Relaxed structures: I4/mcm Mo5Si3(101) on Pnnm FeP2(010)

1 cell of Mo5Si3(101) on 4 of FeP2(010), with [11-1] along [102]; the film is strained by +2.1% and +0.4% in the plane and −0.7% along its normal. The learned potential PET-MAD placed the film on the substrate, for up to three pairs of terminations. DFT then relaxed up to 6 Å on each side of the interface, with the rest of the substrate held and the rest of the film rigid, and the same atoms of each slab alone.

The interface (32 Fe, 30 Mo, 64 P and 18 Si atoms), relaxed in r2SCAN+rVV10:
144
Lattice="5.4215 4.9182 0 -5.4215 4.9182 0 0 0 48" pbc="T T F"
P -2.709 4.105 6.982
P 0.001 4.105 6.982
P 2.712 4.105 6.982
P 0.001 9.023 6.982
Fe -1.356 2.541 7.816
Fe 1.354 2.541 7.816
Fe -1.356 7.459 7.816
Fe 1.354 7.459 7.816
P 0.001 0.899 8.428
P -2.71 5.817 8.428
P 0.001 5.817 8.428
P 2.711 5.817 8.428
P -1.356 3.309 9.799
P 1.355 3.309 9.799
P -1.356 8.227 9.799
P 1.355 8.227 9.799
Fe 0.001 0.005 10.515
Fe -2.71 4.923 10.515
Fe 0.001 4.923 10.515
Fe 2.712 4.923 10.515
P -1.354 1.607 11.244
P 1.356 1.607 11.244
P -1.354 6.525 11.244
P 1.356 6.525 11.244
P -2.711 4.078 12.57
P 0 4.078 12.57
P 2.711 4.078 12.57
P 0 8.996 12.57
Fe -1.355 2.459 13.305
Fe 1.355 2.459 13.305
Fe -1.355 7.377 13.305
Fe 1.355 7.377 13.305
P 0 0.84 14.039
P -2.711 5.758 14.039
P 0 5.758 14.039
P 2.711 5.758 14.039
P -1.355 3.299 15.381
P 1.355 3.299 15.381
P -1.355 8.217 15.381
P 1.355 8.217 15.381
Fe 0 0 16.115
Fe -2.711 4.918 16.115
Fe 0 4.918 16.115
Fe 2.711 4.918 16.115
P -1.355 1.619 16.85
P 1.355 1.619 16.85
P -1.355 6.537 16.85
P 1.355 6.537 16.85
P -2.711 4.078 18.191
P 0 4.078 18.191
P 2.711 4.078 18.191
P 0 8.996 18.191
Fe -1.355 2.459 18.926
Fe 1.355 2.459 18.926
Fe -1.355 7.377 18.926
Fe 1.355 7.377 18.926
P 0 0.84 19.66
P -2.711 5.758 19.66
P 0 5.758 19.66
P 2.711 5.758 19.66
P -1.355 3.299 21.002
P 1.355 3.299 21.002
P -1.355 8.217 21.002
P 1.355 8.217 21.002
Fe 0 0 21.736
Fe -2.711 4.918 21.736
Fe 0 4.918 21.736
Fe 2.711 4.918 21.736
P -1.355 1.619 22.471
P 1.355 1.619 22.471
P -1.355 6.537 22.471
P 1.355 6.537 22.471
P -0.003 4.044 23.788
P -2.708 4.072 23.826
P 2.703 4.054 23.797
P -0.004 8.993 23.801
Fe 1.362 2.43 24.549
Fe -1.348 7.372 24.53
Fe -1.375 2.436 24.559
Fe 1.347 7.381 24.555
P -0.008 5.726 25.238
P 2.689 5.738 25.249
P -0.005 0.843 25.278
P -2.704 5.761 25.304
P 1.357 3.262 26.64
P -1.382 8.269 26.582
P 1.372 8.322 26.626
P -1.397 3.298 26.694
Fe -0.026 4.851 27.229
Fe 2.666 4.919 27.236
Fe -0.025 0.063 27.319
Fe -2.703 4.969 27.383
P -1.25 6.5 27.929
P 1.325 6.384 28.009
P 1.345 1.646 28.146
P -1.512 1.577 28.201
Mo 0.143 8.141 29.078
Mo -1.117 3.685 29.483
Mo -0.065 0.969 29.998
Si 3.416 4.148 30.013
Mo -2.405 6.515 30.072
Si 0.01 5.734 30.164
Mo 2.394 6.506 30.24
Si -3.358 4.156 30.549
Mo 1.174 3.606 30.968
Mo -0.119 8.025 31.696
Si -0.928 2.506 31.928
Mo -1.397 5.023 32.3
Mo -4.345 5.818 32.286
Si 1.076 5.787 32.346
Mo 3.587 5.046 32.506
Si -2.358 7.443 32.679
Mo -3.101 3.09 33.047
Mo 0.97 3.579 33.797
Si 0.221 9.086 34.162
Mo -0.287 6.578 34.408
Mo -3.227 5.802 34.497
Si 2.195 5.801 34.496
Mo -0.733 1.643 34.608
Si -1.233 4.145 34.85
Mo 3.41 3.595 35.249
Mo -3.327 3.089 35.912
Si 1.314 2.538 36.308
Mo 0.808 5.041 36.565
Mo -2.113 5.806 36.649
Si 3.32 5.798 36.636
Mo -5.034 5.041 36.763
Si -0.119 7.475 36.999
Mo -0.915 3.1 37.422
Mo 3.189 3.605 38.078
Si -3.033 4.131 38.459
Mo 1.927 6.552 38.639
Si -0.954 0.872 38.787
Mo -0.97 5.849 38.837
Mo 1.496 1.617 38.915
Si 0.977 4.134 39.221
Mo 0.159 8.512 39.62
Mo -1.156 3.032 40.11
Mo 2.972 5.208 40.641
Si -1.985 7.534 40.625
Mo -2.88 5.118 40.848
Mo 0.143 5.843 40.928
Si 0.08 0.897 41.036
Si 1.989 7.53 41.153

The strained slab of I4/mcm Mo5Si3(101) alone (30 Mo and 18 Si atoms), relaxed in r2SCAN+rVV10:
48
Lattice="5.4215 4.9182 0 -5.4215 4.9182 0 0 0 25.6" pbc="T T F"
Mo 0.052 7.95 6.847
Mo -1.173 3.307 7.316
Si 3.344 4.202 7.439
Si -0.023 5.593 7.556
Mo -0.093 0.865 7.697
Mo -2.457 6.57 7.886
Si -3.437 4.214 7.985
Mo 2.383 6.58 8.039
Mo 1.198 3.552 8.561
Mo -0.14 7.983 9.254
Si -0.927 2.449 9.651
Mo -1.443 4.965 9.825
Mo -4.401 5.718 9.901
Si 1.02 5.724 9.941
Mo 3.541 4.991 10.117
Si -2.386 7.382 10.325
Mo -3.141 3.038 10.686
Mo 0.948 3.519 11.416
Si 0.182 9.012 11.781
Mo -0.324 6.508 12.015
Mo -3.261 5.736 12.118
Si 2.161 5.736 12.117
Mo -0.768 1.577 12.229
Si -1.267 4.08 12.471
Mo 3.376 3.53 12.87
Mo 2.061 7.942 13.533
Si 1.28 2.473 13.929
Mo 0.774 4.976 14.186
Mo -2.147 5.741 14.27
Si 3.286 5.732 14.258
Mo -5.068 4.975 14.385
Si -0.153 7.41 14.62
Mo -0.949 3.035 15.044
Mo 3.155 3.54 15.699
Si -3.067 4.065 16.081
Mo 1.893 6.486 16.26
Si 4.433 5.725 16.408
Mo 1.462 1.552 16.537
Mo -1.004 5.783 16.458
Si 0.943 4.069 16.842
Mo 0.125 8.447 17.241
Mo -1.19 2.967 17.731
Si -2.019 7.469 18.246
Mo 2.938 5.143 18.262
Mo -2.914 5.053 18.47
Mo 0.109 5.777 18.549
Si 0.046 0.832 18.657
Si 1.955 7.465 18.775

The interface (32 Fe, 30 Mo, 64 P and 18 Si atoms), relaxed in r2SCAN+rVV10:
144
Lattice="5.4215 4.9182 0 -5.4215 4.9182 0 0 0 48" pbc="T T F"
P -2.709 4.105 6.968
P 0.001 4.105 6.968
P 2.712 4.105 6.968
P 0.001 9.023 6.968
Fe -1.356 2.541 7.803
Fe 1.354 2.541 7.803
Fe -1.356 7.459 7.803
Fe 1.354 7.459 7.803
P 0.001 0.899 8.415
P -2.71 5.817 8.415
P 0.001 5.817 8.415
P 2.711 5.817 8.415
P -1.356 3.309 9.786
P 1.355 3.309 9.786
P -1.356 8.227 9.786
P 1.355 8.227 9.786
Fe 0.001 0.005 10.501
Fe -2.71 4.923 10.501
Fe 0.001 4.923 10.501
Fe 2.712 4.923 10.501
P -1.354 1.607 11.23
P 1.356 1.607 11.23
P -1.354 6.525 11.23
P 1.356 6.525 11.23
P -2.711 4.078 12.557
P 0 4.078 12.557
P 2.711 4.078 12.557
P 0 8.996 12.557
Fe -1.355 2.459 13.291
Fe 1.355 2.459 13.291
Fe -1.355 7.377 13.291
Fe 1.355 7.377 13.291
P 0 0.84 14.026
P -2.711 5.758 14.026
P 0 5.758 14.026
P 2.711 5.758 14.026
P -1.355 3.299 15.367
P 1.355 3.299 15.367
P -1.355 8.217 15.367
P 1.355 8.217 15.367
Fe 0 0 16.102
Fe -2.711 4.918 16.102
Fe 0 4.918 16.102
Fe 2.711 4.918 16.102
P -1.355 1.619 16.837
P 1.355 1.619 16.837
P -1.355 6.537 16.837
P 1.355 6.537 16.837
P -2.711 4.078 18.178
P 0 4.078 18.178
P 2.711 4.078 18.178
P 0 8.996 18.178
Fe -1.355 2.459 18.913
Fe 1.355 2.459 18.913
Fe -1.355 7.377 18.913
Fe 1.355 7.377 18.913
P 0 0.84 19.647
P -2.711 5.758 19.647
P 0 5.758 19.647
P 2.711 5.758 19.647
P -1.355 3.299 20.988
P 1.355 3.299 20.988
P -1.355 8.217 20.988
P 1.355 8.217 20.988
Fe 0 0 21.723
Fe -2.711 4.918 21.723
Fe 0 4.918 21.723
Fe 2.711 4.918 21.723
P -1.355 1.619 22.458
P 1.355 1.619 22.458
P -1.355 6.537 22.458
P 1.355 6.537 22.458
P -2.72 4.062 23.788
P 0.003 4.07 23.782
P 2.716 4.072 23.797
P 0 8.975 23.786
Fe -1.356 2.46 24.506
Fe 1.362 2.46 24.527
Fe 1.354 7.363 24.55
Fe -1.36 7.363 24.552
P 0.002 0.837 25.229
P -2.723 5.745 25.253
P 0.003 5.748 25.267
P 2.716 5.762 25.269
P -1.369 3.36 26.529
P 1.376 3.363 26.59
P -1.358 8.277 26.639
P 1.35 8.214 26.656
Fe -0.014 0.044 27.274
Fe -2.729 4.927 27.293
Fe -0.009 4.901 27.27
Fe 2.739 4.961 27.325
P 1.38 1.607 27.924
P -1.354 1.653 27.865
P -1.453 6.48 28.076
P 1.335 6.52 28.104
Mo -1.197 8.512 29.35
Si -1.946 3.974 29.733
Si 0.006 0.729 29.863
Mo -0.115 5.784 29.904
Mo 2.988 6.419 29.947
Mo -3.045 6.371 30.075
Si 1.995 4.008 30.338
Mo 1.143 8.406 30.772
Mo -0.126 2.888 31.404
Si -0.945 7.287 31.77
Mo 3.983 4.865 32.093
Si -4.384 5.633 32.127
Mo 1.056 5.64 32.1
Mo -1.851 4.893 32.297
Si -2.352 2.39 32.495
Mo 2.302 2.933 32.863
Mo 0.95 8.349 33.589
Si 0.167 4.004 33.917
Mo -0.317 1.53 34.204
Si -3.264 5.646 34.289
Mo 2.159 5.644 34.284
Mo -0.757 6.421 34.388
Si 4.162 3.994 34.644
Mo -2.038 3.444 35.044
Mo 2.068 2.938 35.706
Si 1.287 7.306 36.102
Mo -4.633 4.89 36.348
Si -2.12 5.648 36.43
Mo 3.287 5.663 36.45
Mo 0.368 4.885 36.564
Si -0.125 2.389 36.822
Mo -0.939 7.867 37.21
Mo -2.224 3.455 37.837
Si 2.368 3.984 38.244
Mo -3.53 6.38 38.434
Si -0.984 5.656 38.59
Mo 4.401 5.667 38.67
Mo 1.472 6.406 38.743
Si 0.942 8.915 38.85
Mo 0.161 3.457 39.427
Mo -1.174 7.808 39.997
Mo -2.472 4.909 40.426
Si -1.838 2.365 40.574
Mo 2.459 4.958 40.684
Mo 0.143 0.581 40.801
Si 1.941 2.36 40.947
Si -0.01 5.592 40.935
Mo 1.188 7.851 41.133

The strained slab of I4/mcm Mo5Si3(101) alone (30 Mo and 18 Si atoms), relaxed in r2SCAN+rVV10:
48
Lattice="5.4215 4.9182 0 -5.4215 4.9182 0 0 0 25.6" pbc="T T F"
Mo -1.052 8.239 6.98
Si -0.016 0.757 7.241
Si -1.875 3.995 7.176
Mo -0.045 5.78 7.299
Mo 2.917 6.39 7.504
Si 1.988 3.967 7.631
Mo -2.916 6.319 7.728
Mo 1.204 8.412 8.155
Mo -0.071 2.913 8.773
Si -0.885 7.236 9.27
Mo 3.996 4.804 9.454
Mo 1.084 5.617 9.46
Si -4.415 5.637 9.569
Mo -1.848 4.889 9.705
Si -2.325 2.365 9.919
Mo 2.321 2.954 10.305
Mo 0.99 8.346 11.004
Si 0.181 3.999 11.322
Mo -0.313 1.534 11.622
Mo 2.17 5.641 11.705
Si -3.248 5.655 11.717
Mo -0.725 6.406 11.843
Si 4.171 3.986 12.07
Mo -2.029 3.436 12.469
Mo 2.077 2.93 13.132
Si 1.296 7.297 13.528
Mo -4.624 4.882 13.773
Si -2.111 5.64 13.856
Mo 3.296 5.654 13.876
Mo 0.377 4.877 13.99
Si -0.116 2.38 14.248
Mo -0.93 7.859 14.636
Mo -2.215 3.447 15.263
Si 2.377 3.976 15.67
Mo -3.521 6.372 15.86
Si -0.975 5.647 16.016
Mo 4.41 5.658 16.096
Mo 1.481 6.398 16.169
Si 0.951 8.906 16.276
Mo 0.17 3.449 16.853
Mo -1.165 7.8 17.423
Mo -2.463 4.901 17.852
Si -1.829 2.357 18
Mo 2.468 4.949 18.109
Mo 0.152 0.573 18.226
Si 1.95 2.352 18.372
Si -0.001 5.584 18.361
Mo 1.197 7.843 18.559

The interface (32 Fe, 30 Mo, 64 P and 18 Si atoms), relaxed in r2SCAN+rVV10:
144
Lattice="5.4215 4.9182 0 -5.4215 4.9182 0 0 0 48" pbc="T T F"
P -2.709 4.105 6.899
P 0.001 4.105 6.899
P 2.712 4.105 6.899
P 0.001 9.023 6.899
Fe -1.356 2.541 7.733
Fe 1.354 2.541 7.733
Fe -1.356 7.459 7.733
Fe 1.354 7.459 7.733
P 0.001 0.899 8.345
P -2.71 5.817 8.345
P 0.001 5.817 8.345
P 2.711 5.817 8.345
P -1.356 3.309 9.716
P 1.355 3.309 9.716
P -1.356 8.227 9.716
P 1.355 8.227 9.716
Fe 0.001 0.005 10.431
Fe -2.71 4.923 10.431
Fe 0.001 4.923 10.431
Fe 2.712 4.923 10.431
P -1.354 1.607 11.161
P 1.356 1.607 11.161
P -1.354 6.525 11.161
P 1.356 6.525 11.161
P -2.711 4.078 12.487
P 0 4.078 12.487
P 2.711 4.078 12.487
P 0 8.996 12.487
Fe -1.355 2.459 13.222
Fe 1.355 2.459 13.222
Fe -1.355 7.377 13.222
Fe 1.355 7.377 13.222
P 0 0.84 13.956
P -2.711 5.758 13.956
P 0 5.758 13.956
P 2.711 5.758 13.956
P -1.355 3.299 15.298
P 1.355 3.299 15.298
P -1.355 8.217 15.298
P 1.355 8.217 15.298
Fe 0 0 16.032
Fe -2.711 4.918 16.032
Fe 0 4.918 16.032
Fe 2.711 4.918 16.032
P -1.355 1.619 16.767
P 1.355 1.619 16.767
P -1.355 6.537 16.767
P 1.355 6.537 16.767
P -2.711 4.078 18.108
P 0 4.078 18.108
P 2.711 4.078 18.108
P 0 8.996 18.108
Fe -1.355 2.459 18.843
Fe 1.355 2.459 18.843
Fe -1.355 7.377 18.843
Fe 1.355 7.377 18.843
P 0 0.84 19.577
P -2.711 5.758 19.577
P 0 5.758 19.577
P 2.711 5.758 19.577
P -1.355 3.299 20.919
P 1.355 3.299 20.919
P -1.355 8.217 20.919
P 1.355 8.217 20.919
Fe 0 0 21.653
Fe -2.711 4.918 21.653
Fe 0 4.918 21.653
Fe 2.711 4.918 21.653
P -1.355 1.619 22.388
P 1.355 1.619 22.388
P -1.355 6.537 22.388
P 1.355 6.537 22.388
P -2.71 4.072 23.717
P 0.012 4.065 23.714
P 2.709 4.065 23.725
P 0 8.992 23.73
Fe -1.351 2.461 24.447
Fe 1.362 2.441 24.475
Fe -1.354 7.381 24.456
Fe 1.358 7.381 24.476
P -0.001 0.846 25.201
P -2.699 5.758 25.19
P 0.016 5.752 25.175
P 2.699 5.752 25.188
P -1.342 3.387 26.45
P -1.343 8.27 26.52
P 1.378 3.271 26.552
P 1.351 8.297 26.568
Fe 0.057 4.89 27.231
Fe -2.636 4.933 27.253
Fe 2.674 4.914 27.277
Fe 5.363 4.969 27.298
P -1.48 1.701 27.786
P -1.24 6.551 27.888
P 1.473 1.565 28.11
P 1.269 6.571 28.056
Mo -4.054 3.83 29.315
Si 1.322 4.246 29.253
Mo -1.119 3.51 29.435
Si -0.398 0.82 29.547
Mo -1.524 8.374 29.582
Si -1.856 5.806 30.026
Mo 2.596 6.266 30.172
Mo 1.415 2.021 30.549
Si 0.546 7.32 31.266
Si 2.54 4.081 31.55
Mo 0.106 4.818 31.531
Mo -2.931 4.096 31.556
Mo 5.079 4.786 31.804
Si -0.864 2.401 31.854
Mo -1.63 6.805 32.383
Mo 2.473 6.269 33.037
Si -3.754 5.72 33.371
Mo 1.189 3.273 33.623
Mo -1.758 4.059 33.728
Si 3.653 4.067 33.759
Mo 0.755 8.199 33.882
Si 0.256 5.704 34.118
Mo -0.535 1.352 34.498
Mo -1.85 6.776 35.16
Si -2.631 2.409 35.557
Mo 2.292 4.824 35.802
Mo -0.636 4.061 35.909
Si -0.637 8.983 35.912
Mo -3.565 4.827 36.018
Si 1.358 2.425 36.23
Mo 0.572 6.773 36.65
Mo -0.721 1.345 37.283
Si -1.53 5.733 37.695
Mo 3.388 3.34 37.923
Mo 0.497 4.054 38.12
Si 0.498 8.984 38.067
Mo -2.449 3.342 38.208
Si 2.469 5.734 38.333
Mo -3.768 6.329 38.785
Mo 0.347 6.776 39.425
Mo 4.513 4.946 39.951
Si -0.426 2.59 40.056
Mo -1.541 4.874 40.192
Mo 1.683 4.127 40.279
Si -3.931 3.969 40.401
Si -1.807 7.453 40.567
Mo 2.719 6.675 40.674
Mo 1.482 1.383 41.201

The strained slab of I4/mcm Mo5Si3(101) alone (30 Mo and 18 Si atoms), relaxed in r2SCAN+rVV10:
48
Lattice="5.4215 4.9182 0 -5.4215 4.9182 0 0 0 25.6" pbc="T T F"
Si -0.392 0.901 6.771
Mo -3.994 4.081 7.009
Si 1.457 4.128 6.95
Mo -1.019 3.347 7.136
Si -1.833 5.84 7.314
Mo -1.392 8.415 7.337
Mo 2.778 6.195 7.863
Mo 1.428 1.884 8.399
Si 0.646 7.338 8.71
Mo -2.835 4.133 9.071
Mo 0.113 4.862 9.085
Si 2.533 4.072 9.184
Mo 5.084 4.833 9.322
Si -0.8 2.421 9.547
Mo -1.548 6.806 9.852
Mo 2.52 6.296 10.612
Si -3.689 5.737 10.95
Mo 1.232 3.27 11.221
Mo -1.714 4.087 11.318
Si 3.711 4.071 11.33
Mo 0.791 8.238 11.404
Si 0.293 5.724 11.682
Mo -0.499 1.369 12.07
Mo -1.814 6.794 12.733
Si -2.595 2.426 13.129
Mo 2.328 4.842 13.375
Mo -0.6 4.079 13.481
Si -0.601 9 13.484
Mo -3.529 4.844 13.591
Si 1.394 2.443 13.802
Mo 0.608 6.791 14.222
Mo -0.685 1.362 14.856
Si -1.494 5.75 15.268
Mo 3.424 3.358 15.495
Si 0.534 9.002 15.639
Mo 0.533 4.072 15.693
Mo -2.413 3.36 15.781
Si 2.505 5.751 15.905
Mo -3.732 6.346 16.357
Mo 0.383 6.794 16.997
Mo 4.549 4.964 17.523
Si -0.39 2.607 17.628
Mo -1.505 4.891 17.765
Mo 1.719 4.144 17.852
Si -3.895 3.986 17.974
Si -1.771 7.471 18.139
Mo 2.755 6.692 18.246
Mo 1.518 1.401 18.774
